Relaxed surfaces of MoSeS (Pnma)

Miller indices refer to the conventional cell with roughly a = 12.8 Å, b = 3.2 Å, c = 5.6 Å. A slab's termination, or an adsorbate's site, needn't be the most stable one. Unless it was free, the lattice is the bulk crystal's, which may come from another functional.

A (100) slab (4 Mo, 4 S and 4 Se atoms), relaxed in r2SCAN+D4:
12
Lattice="3.2392 0 0 0 5.6009 0 0 0 24.4756" pbc="T T F"
Se 2.429 3.332 7.279
S 0.81 0.531 7.481
Mo 0.81 2.4 8.982
Mo 2.429 5.198 8.989
S 2.429 3.33 10.494
Se 0.81 0.534 10.69
Se 2.429 5.067 13.786
S 0.81 2.271 13.981
Mo 0.81 0.403 15.486
Mo 2.429 3.201 15.493
S 2.429 5.07 16.994
Se 0.81 2.269 17.197
